Relaxed surfaces of CaTa2O7H2 (Amm2)

Miller indices refer to the conventional cell with roughly a = 3.9 Å, b = 19.9 Å, c = 3.9 Å. A slab's termination, or an adsorbate's site, needn't be the most stable one. Unless it was free, the lattice is the bulk crystal's, which may come from another functional.

A (010) slab (2 Ca, 4 H, 14 O and 4 Ta atoms), relaxed in r2SCAN+rVV10:
24
Lattice="3.9013 0 0 0 3.9435 0 0 0 33.6524" pbc="T T F"
H 0 3.13 7.578
O 0 3.895 8.156
Ta 0 0.125 10.057
O 1.951 0.036 10.327
O 0 2.005 10.257
Ca 1.951 2.202 12.066
O 0 3.858 12.067
O 1.951 0.023 13.811
O 0 1.999 13.891
Ta 0 0.113 14.083
O 0 3.916 15.988
H 0 3.148 16.625
H 0 1.176 17.027
O 0 1.945 17.665
Ta 0 2.085 19.569
O 0 0.027 19.761
O 1.951 1.995 19.841
Ca 1.951 0.23 21.586
O 0 1.886 21.585
O 1.951 2.007 23.325
O 0 0.034 23.395
Ta 0 2.096 23.595
O 0 1.923 25.496
H 0 1.158 26.074
